Relaxed surfaces of BiP2La6S6Ca3 (R-3)

Miller indices refer to the conventional cell with roughly a = 7.2 Å, c = 30.6 Å. A slab's termination, or an adsorbate's site, needn't be the most stable one. Unless it was free, the lattice is the bulk crystal's, which may come from another functional.

A (2-1-16) slab (4 Bi, 12 Ca, 24 La, 8 P and 24 S atoms), relaxed in r2SCAN:
72
Lattice="12.6783 0 0 4.2261 12.6595 0 0 0 24.9014" pbc="T T F"
Bi 10.566 10.52 7.346
La 4.226 12.605 7.844
S 6.342 2.293 7.916
P 6.308 10.501 7.938
P 14.822 10.499 7.937
S 2.094 2.26 7.977
S 10.583 2.257 7.978
La 4.114 0.083 8.06
La 8.564 0.082 8.06
S 2.133 6.243 8.115
S 10.571 6.245 8.128
S 6.314 6.258 8.092
La 8.359 8.349 8.103
La 12.772 8.344 8.098
Ca 4.228 4.256 8.184
Ca 8.459 4.252 8.186
La 4.225 8.465 8.167
Ca 12.671 4.214 8.253
La 6.339 2.066 10.83
Bi 0 0.002 10.907
P 4.226 0.006 10.906
P 8.452 0.007 10.907
La 6.475 10.477 10.932
La 14.655 10.478 10.933
La 10.566 10.61 10.901
La 2.232 2.21 11.04
La 10.446 2.211 11.042
S 12.684 4.334 11.012
S 4.25 4.371 10.955
S 8.422 4.369 10.953
Ca 6.33 6.324 11.003
Ca 10.58 6.32 10.989
Ca 14.785 6.327 11.007
S 4.221 8.341 11.023
S 8.491 8.31 10.986
S 12.643 8.311 10.984
S 6.344 6.435 13.878
S 10.601 6.464 13.917
S 14.753 6.466 13.915
Ca 8.459 8.448 13.895
Ca 4.235 8.452 13.898
Ca 12.664 8.456 13.912
S 6.315 10.405 13.946
S 10.559 10.441 13.89
S 14.822 10.406 13.949
La 8.333 12.566 13.861
La 12.797 12.565 13.86
P 2.113 2.11 13.995
Bi 6.339 2.114 13.995
P 10.565 2.109 13.995
La 12.677 4.166 14
La 4.09 4.299 13.969
La 8.588 4.298 13.968
La 12.679 0.05 14.072
Ca 10.572 10.561 16.648
La 6.34 6.311 16.734
Ca 6.337 10.52 16.718
Ca 14.785 10.523 16.716
La 2.225 2.033 16.841
La 10.453 2.035 16.841
La 2.206 6.427 16.798
La 10.472 6.431 16.804
S 4.252 8.518 16.81
S 8.432 8.533 16.786
S 12.673 8.53 16.773
S 8.471 12.515 16.925
S 12.661 12.519 16.923
P 4.258 4.275 16.963
P 8.421 4.277 16.964
S 4.223 12.483 16.985
La 6.339 2.171 17.058
Bi 12.678 4.256 17.556
